Crystal record: BaSr5S3I6 (Cm)

BaSr5S3I6 was modelled from Sr2TeI2 (R-3m; itself a constructed crystal) by replacing Te by S, then replacing 16.7% of the Sr by Ba in an ordered pattern.

How was it computed?
VASP relaxed the cell in HSE06+D3, with PBE PAW potentials (S, Sr_sv, I_GW, Ba_sv_GW), a 520 eV cutoff, Gaussian smearing of 0.02 eV, 25% exact exchange screened at 0.2 1/Å, and energies, forces and stresses corrected to twice the k-points along each axis by r2SCAN's change. A copy was also relaxed with r2SCAN+D3(BJ) (our DFT code).

Computing times, on virtual CPUs of a shared AMD EPYC server
Method | k-points | One run
HSE06+D3 (VASP) | 2×2×2 | not given
r2SCAN+D3(BJ) (our DFT code) | 4×4×3 | 2 min on 2 CPUs
r2SCAN+D3(BJ) (our DFT code, second run) | 4×4×3 | 84 s on 2 CPUs
TM (VASP) | 4×4×3 | not given
One run is the wall time to compute the 15-atom cell from scratch, at fixed geometry with those k-points, plus any analysis of its bands, orbitals and charges, which differs between methods. Semilocal runs correct the energies, forces and stresses of HSE06+D3 (VASP) for a coarse k-mesh, and a single run's time leaves them out.

Spin-orbit coupling is left out of the properties listed below, though the crystal holds I. The formation energy's elemental references include the I2 molecule and the S8 molecule. HSE06+D3 (VASP): In tests on layered crystals, this functional mostly had a layer's own lattice within 1%, but put the layers 2 to 3% too far apart. The HSE06+D3 k-mesh is coarse, which can put its gap about 0.05 eV off.

Where are the atoms?
The crystal is monoclinic (Cm). Its primitive cell in POSCAR format:
BaSr5S3I6
1.0
-0.0009 7.8414 0.0001
6.7904 -3.9215 0.0001
-2.2633 -1.3067 -10.8821
Ba Sr S I
1 5 3 6
Direct
0.2782 0.9449 0.8344
0.6169 0.6169 0.8508
0.9503 0.2835 0.8508
0.0524 0.719 0.1552
0.3853 0.3847 0.1559
0.718 0.052 0.1559
0.9959 0.0012 0.0031
0.3345 0.6626 0.0031
0.6726 0.3393 0.0031
0.778 0.7772 0.3316
0.1106 0.4446 0.3316
0.4432 0.1099 0.3318
0.5776 0.888 0.6643
0.8651 0.5318 0.6644
0.2214 0.2443 0.6643

What does the calculation predict?
Property | Method and value
Band gap (eV) | HSE06+D3 gives 3.93, r2SCAN+D3(BJ) gives 3.33
Formation energy (eV/atom) | r2SCAN+D3(BJ) gives −2.313
Volume per atom (Å³) | HSE06+D3 gives 38.63, r2SCAN+D3(BJ) gives 37.91
Harmonic-mean hole mass (m_e) | HSE06+D3 gives 0.77, r2SCAN+D3(BJ) gives 0.87

In HSE06+D3 the gap is indirect; the valence edge is mainly I p and S p; the conduction edge is mainly Sr d.

What is known of its stability?
Its HSE06+D3 energy of mixing from Sr2SI2 and Ba2SI2 in the R-3m structure is +4 meV/atom.